Relaxed crystal structures

Sc2Ga3N5 (P63/mmc), relaxed in r2SCAN:
{"group": "P6_3/mmc", "cell": {"a": 3.535, "c": 22.044}, "sites": [["Sc", "4f", "1/3", "2/3", 0.0531], ["Ga", "2c", "1/3", "2/3", 0.25], ["Ga", "4f", "1/3", "2/3", 0.6525], ["N", "2d", "1/3", "2/3", 0.75], ["N", "4f", "1/3", "2/3", 0.1546], ["N", "4f", "1/3", "2/3", 0.551]]}

Sc2Ga3N5 (Cmc21), relaxed in r2SCAN:
{"group": "Cmc2_1", "cell": {"a": 16.606, "b": 5.798, "c": 5.184}, "sites": [["Ga", "4a", 0, 0.337, 0], ["Ga", "8b", 0.2018, 0.3335, -0.0042], ["Sc", "8b", 0.3969, 0.3242, -0.012], ["N", "4a", 0, 0.3482, 0.3761], ["N", "8b", 0.2078, 0.3498, 0.3712], ["N", "8b", 0.3999, 0.3215, 0.3986]]}

Sc2Ga3N5 (P63mc), relaxed in r2SCAN:
{"group": "P6_3mc", "cell": {"a": 3.204, "c": 26.186}, "sites": [["N", "2a", 0, 0, 0], ["Sc", "2b", "1/3", "2/3", 0.0636], ["N", "2b", "1/3", "2/3", 0.6014], ["Sc", "2a", 0, 0, 0.1648], ["N", "2b", "1/3", "2/3", 0.1991], ["Ga", "2b", "1/3", "2/3", 0.2709], ["N", "2a", 0, 0, 0.2977], ["Ga", "2a", 0, 0, 0.3703], ["N", "2b", "1/3", "2/3", 0.397], ["Ga", "2b", "1/3", "2/3", 0.4695]]}

Sc2Ga3N5 (P3m1), relaxed in r2SCAN:
{"group": "P3m1", "cell": {"a": 3.182, "c": 104.014}, "sites": [["Sc", "1b", "1/3", "2/3", 0.0142], ["Sc", "1a", 0, 0, 0.0386], ["Sc", "1c", "2/3", "1/3", 0.0634], ["Sc", "1b", "1/3", "2/3", 0.0883], ["Sc", "1a", 0, 0, 0.1132], ["Sc", "1c", "2/3", "1/3", 0.1382], ["Sc", "1b", "1/3", "2/3", 0.1631], ["Sc", "1a", 0, 0, 0.1881], ["Sc", "1c", "2/3", "1/3", 0.213], ["Sc", "1b", "1/3", "2/3", 0.238], ["Sc", "1a", 0, 0, 0.263], ["Sc", "1c", "2/3", "1/3", 0.2879], ["Sc", "1b", "1/3", "2/3", 0.3129], ["Sc", "1a", 0, 0, 0.3379], ["Sc", "1c", "2/3", "1/3", 0.363], ["Sc", "1b", "1/3", "2/3", 0.3884], ["Ga", "1c", "2/3", "1/3", 0.4168], ["Ga", "1b", "1/3", "2/3", 0.442], ["Ga", "1a", 0, 0, 0.467], ["Ga", "1c", "2/3", "1/3", 0.4919], ["Ga", "1a", 0, 0, 0.5169], ["Ga", "1c", "2/3", "1/3", 0.5418], ["Ga", "1a", 0, 0, 0.5668], ["Ga", "1c", "2/3", "1/3", 0.5917], ["Ga", "1a", 0, 0, 0.6167], ["Ga", "1c", "2/3", "1/3", 0.6416], ["Ga", "1a", 0, 0, 0.6666], ["Ga", "1c", "2/3", "1/3", 0.6915], ["Ga", "1a", 0, 0, 0.7165], ["Ga", "1c", "2/3", "1/3", 0.7414], ["Ga", "1a", 0, 0, 0.7664], ["Ga", "1c", "2/3", "1/3", 0.7913], ["Ga", "1a", 0, 0, 0.8163], ["Ga", "1c", "2/3", "1/3", 0.8412], ["Ga", "1a", 0, 0, 0.8662], ["Ga", "1c", "2/3", "1/3", 0.8911], ["Ga", "1a", 0, 0, 0.9161], ["Ga", "1c", "2/3", "1/3", 0.941], ["Ga", "1a", 0, 0, 0.966], ["Ga", "1c", "2/3", "1/3", 0.991], ["N", "1a", 0, 0, -0.0016], ["N", "1c", "2/3", "1/3", 0.0249], ["N", "1b", "1/3", "2/3", 0.0503], ["N", "1a", 0, 0, 0.0754], ["N", "1c", "2/3", "1/3", 0.1003], ["N", "1b", "1/3", "2/3", 0.1253], ["N", "1a", 0, 0, 0.1503], ["N", "1c", "2/3", "1/3", 0.1752], ["N", "1b", "1/3", "2/3", 0.2002], ["N", "1a", 0, 0, 0.2252], ["N", "1c", "2/3", "1/3", 0.2501], ["N", "1b", "1/3", "2/3", 0.2751], ["N", "1a", 0, 0, 0.3], ["N", "1c", "2/3", "1/3", 0.325], ["N", "1b", "1/3", "2/3", 0.3499], ["N", "1a", 0, 0, 0.3746], ["N", "1c", "2/3", "1/3", 0.3986], ["N", "1b", "1/3", "2/3", 0.4234], ["N", "1a", 0, 0, 0.4483], ["N", "1c", "2/3", "1/3", 0.4733], ["N", "1a", 0, 0, 0.4982], ["N", "1c", "2/3", "1/3", 0.5232], ["N", "1a", 0, 0, 0.5481], ["N", "1c", "2/3", "1/3", 0.5731], ["N", "1a", 0, 0, 0.598], ["N", "1c", "2/3", "1/3", 0.623], ["N", "1a", 0, 0, 0.6479], ["N", "1c", "2/3", "1/3", 0.6729], ["N", "1a", 0, 0, 0.6978], ["N", "1c", "2/3", "1/3", 0.7228], ["N", "1a", 0, 0, 0.7477], ["N", "1c", "2/3", "1/3", 0.7727], ["N", "1a", 0, 0, 0.7976], ["N", "1c", "2/3", "1/3", 0.8226], ["N", "1a", 0, 0, 0.8475], ["N", "1c", "2/3", "1/3", 0.8725], ["N", "1a", 0, 0, 0.8974], ["N", "1c", "2/3", "1/3", 0.9224], ["N", "1a", 0, 0, 0.9474], ["N", "1c", "2/3", "1/3", 0.9725]]}

Sc2Ga3N5 (Pmn21), relaxed in r2SCAN:
{"group": "Pmn2_1", "cell": {"a": 3.164, "b": 15.996, "c": 4.586}, "sites": [["Sc", "2a", 0, 0.0523, 0.5137], ["Sc", "2a", 0, -0.145, 0.5], ["Ga", "2a", 0, -0.2562, 0.9192], ["Ga", "2a", 0, 0.3503, 0.9139], ["Ga", "2a", 0, -0.4513, 0.9093], ["N", "2a", 0, 0.0518, 0.0245], ["N", "2a", 0, -0.142, 0.0458], ["N", "2a", 0, 0.2504, 0.1471], ["N", "2a", 0, -0.353, 0.1631], ["N", "2a", 0, 0.4505, 0.1605]]}

Sc2Ga3N5 (Pmn21), relaxed in r2SCAN:
{"group": "Pmn2_1", "cell": {"a": 3.176, "b": 63.742, "c": 4.516}, "sites": [["Sc", "2a", 0, 0.0125, 0.5196], ["Sc", "2a", 0, -0.0374, 0.5195], ["Sc", "2a", 0, 0.0624, 0.5195], ["Sc", "2a", 0, -0.0872, 0.5194], ["Sc", "2a", 0, 0.1123, 0.5192], ["Sc", "2a", 0, -0.1369, 0.518], ["Sc", "2a", 0, 0.1625, 0.5149], ["Sc", "2a", 0, -0.1862, 0.5007], ["Ga", "2a", 0, -0.2142, 0.9196], ["Ga", "2a", 0, 0.238, 0.913], ["Ga", "2a", 0, -0.2635, 0.9078], ["Ga", "2a", 0, 0.2882, 0.9086], ["Ga", "2a", 0, -0.3132, 0.9085], ["Ga", "2a", 0, 0.3381, 0.9086], ["Ga", "2a", 0, -0.363, 0.9085], ["Ga", "2a", 0, 0.3879, 0.9085], ["Ga", "2a", 0, -0.4128, 0.9085], ["Ga", "2a", 0, 0.4377, 0.9085], ["Ga", "2a", 0, -0.4626, 0.9085], ["Ga", "2a", 0, 0.4875, 0.9085], ["N", "2a", 0, 0.0125, 0.0195], ["N", "2a", 0, -0.0373, 0.0195], ["N", "2a", 0, 0.0624, 0.0196], ["N", "2a", 0, -0.0872, 0.0196], ["N", "2a", 0, 0.1124, 0.0197], ["N", "2a", 0, -0.1369, 0.0203], ["N", "2a", 0, 0.1624, 0.0212], ["N", "2a", 0, -0.1854, 0.0413], ["N", "2a", 0, 0.2127, 0.1443], ["N", "2a", 0, -0.2387, 0.1616], ["N", "2a", 0, 0.2633, 0.1587], ["N", "2a", 0, -0.2883, 0.1588], ["N", "2a", 0, 0.3132, 0.1585], ["N", "2a", 0, -0.3381, 0.1586], ["N", "2a", 0, 0.363, 0.1586], ["N", "2a", 0, -0.3879, 0.1586], ["N", "2a", 0, 0.4128, 0.1586], ["N", "2a", 0, -0.4377, 0.1586], ["N", "2a", 0, 0.4626, 0.1586], ["N", "2a", 0, -0.4875, 0.1586]]}

Sc2Ga3N5 (Pmn21), relaxed in r2SCAN:
{"group": "Pmn2_1", "cell": {"a": 3.187, "b": 16.172, "c": 4.574}, "sites": [["Sc", "2a", 0, 0.0538, 0], ["Sc", "2a", 0, -0.1398, 0.0121], ["Ga", "2a", 0, 0.2549, 0.1191], ["Ga", "2a", 0, -0.3548, 0.1256], ["Ga", "2a", 0, 0.45, 0.1278], ["N", "2a", 0, 0.0531, 0.4908], ["N", "2a", 0, -0.1409, 0.4762], ["N", "2a", 0, -0.2628, -0.1306], ["N", "2a", 0, 0.3516, -0.1291], ["N", "2a", 0, -0.4531, -0.1249]]}

Sc2Ga3N5 (P2/m), relaxed in r2SCAN:
{"group": "P2/m", "cell": {"a": 5.451, "b": 3.192, "c": 13.33, "beta": 97.92}, "sites": [["Sc", "2m", 0.3775, 0, 0.1009], ["Sc", "2n", 0.8616, 0.5, 0.0969], ["Ga", "2m", 0.1053, 0, 0.2551], ["Ga", "2m", 0.6572, 0, 0.3446], ["Ga", "2n", 0.1918, 0.5, 0.4435], ["N", "1a", 0, 0, 0], ["N", "1e", 0.5, 0.5, 0], ["N", "2m", 0.7495, 0, 0.204], ["N", "2n", 0.2224, 0.5, 0.1858], ["N", "2m", 0.3104, 0, 0.3832], ["N", "2n", 0.815, 0.5, 0.4114]]}

Sc2Ga3N5 (Pm), relaxed in r2SCAN:
{"group": "Pm", "cell": {"a": 5.625, "b": 3.255, "c": 13.285, "beta": 90.28}, "sites": [["Sc", "1a", 0.3333, 0, 0.128], ["Sc", "1b", 0.8352, 0.5, 0.1299], ["Ga", "1a", 0.6727, 0, 0.3363], ["Ga", "1b", 0.1688, 0.5, 0.3335], ["Sc", "1a", 0.3356, 0, 0.5339], ["Ga", "1b", 0.8352, 0.5, 0.538], ["Ga", "1a", 0.0012, 0, 0.736], ["Ga", "1b", 0.5044, 0.5, 0.7341], ["Sc", "1a", 0.6662, 0, 0.9352], ["Ga", "1b", 0.1706, 0.5, 0.9365], ["N", "1a", 0.0132, 0, -0.0053], ["N", "1b", 0.4934, 0.5, 0.0004], ["N", "1a", 0.6721, 0, 0.1923], ["N", "1b", 0.1663, 0.5, 0.1905], ["N", "1a", 0.3373, 0, 0.3789], ["N", "1b", 0.8383, 0.5, 0.3897], ["N", "1a", 0.9916, 0, 0.5901], ["N", "1b", 0.5128, 0.5, 0.5898], ["N", "1a", 0.6686, 0, 0.7812], ["N", "1b", 0.1705, 0.5, 0.7877]]}

Sc2Ga3N5 (P3m1), no spin, relaxed in r2SCAN:
{"group": "P3m1", "cell": {"a": 3.184, "c": 52.109}, "sites": [["Sc", "1b", "1/3", "2/3", 0.0315], ["Sc", "1a", 0, 0, 0.0805], ["Sc", "1c", "2/3", "1/3", 0.1301], ["Sc", "1b", "1/3", "2/3", 0.1799], ["Sc", "1a", 0, 0, 0.2297], ["Sc", "1c", "2/3", "1/3", 0.2795], ["Sc", "1b", "1/3", "2/3", 0.3295], ["Sc", "1a", 0, 0, 0.3803], ["Ga", "1b", "1/3", "2/3", 0.4361], ["Ga", "1a", 0, 0, 0.4864], ["Ga", "1b", "1/3", "2/3", 0.5364], ["Ga", "1c", "2/3", "1/3", 0.5863], ["Ga", "1a", 0, 0, 0.6361], ["Ga", "1c", "2/3", "1/3", 0.686], ["Ga", "1a", 0, 0, 0.7359], ["Ga", "1c", "2/3", "1/3", 0.7857], ["Ga", "1a", 0, 0, 0.8356], ["Ga", "1c", "2/3", "1/3", 0.8855], ["Ga", "1a", 0, 0, 0.9354], ["Ga", "1c", "2/3", "1/3", 0.9852], ["N", "1a", 0, 0, 0], ["N", "1c", "2/3", "1/3", 0.0528], ["N", "1b", "1/3", "2/3", 0.1033], ["N", "1a", 0, 0, 0.1533], ["N", "1c", "2/3", "1/3", 0.2031], ["N", "1b", "1/3", "2/3", 0.2529], ["N", "1a", 0, 0, 0.3027], ["N", "1c", "2/3", "1/3", 0.3521], ["N", "1b", "1/3", "2/3", 0.4], ["N", "1a", 0, 0, 0.4495], ["N", "1b", "1/3", "2/3", 0.4994], ["N", "1c", "2/3", "1/3", 0.5493], ["N", "1a", 0, 0, 0.5991], ["N", "1c", "2/3", "1/3", 0.649], ["N", "1a", 0, 0, 0.6989], ["N", "1c", "2/3", "1/3", 0.7488], ["N", "1a", 0, 0, 0.7986], ["N", "1c", "2/3", "1/3", 0.8485], ["N", "1a", 0, 0, 0.8984], ["N", "1c", "2/3", "1/3", 0.9483]]}

Sc2Ga3N5 (Pmn21), relaxed in r2SCAN:
{"group": "Pmn2_1", "cell": {"a": 3.172, "b": 31.927, "c": 4.537}, "sites": [["Sc", "2a", 0, 0.0253, 0], ["Sc", "2a", 0, 0.1253, 0.0043], ["Sc", "2a", 0, 0.8275, 0.019], ["Sc", "2a", 0, 0.926, 0.0011], ["Ga", "2a", 0, 0.2758, 0.6061], ["Ga", "2a", 0, 0.3758, 0.6103], ["Ga", "2a", 0, 0.4751, 0.6102], ["Ga", "2a", 0, 0.5744, 0.6103], ["Ga", "2a", 0, 0.6735, 0.6111], ["Ga", "2a", 0, 0.7717, 0.5997], ["N", "2a", 0, 0.0254, 0.499], ["N", "2a", 0, 0.1252, 0.4973], ["N", "2a", 0, 0.2254, 0.3743], ["N", "2a", 0, 0.3261, 0.3602], ["N", "2a", 0, 0.4255, 0.3602], ["N", "2a", 0, 0.5248, 0.3602], ["N", "2a", 0, 0.6241, 0.36], ["N", "2a", 0, 0.7229, 0.3573], ["N", "2a", 0, 0.8291, 0.4765], ["N", "2a", 0, 0.926, 0.4984]]}
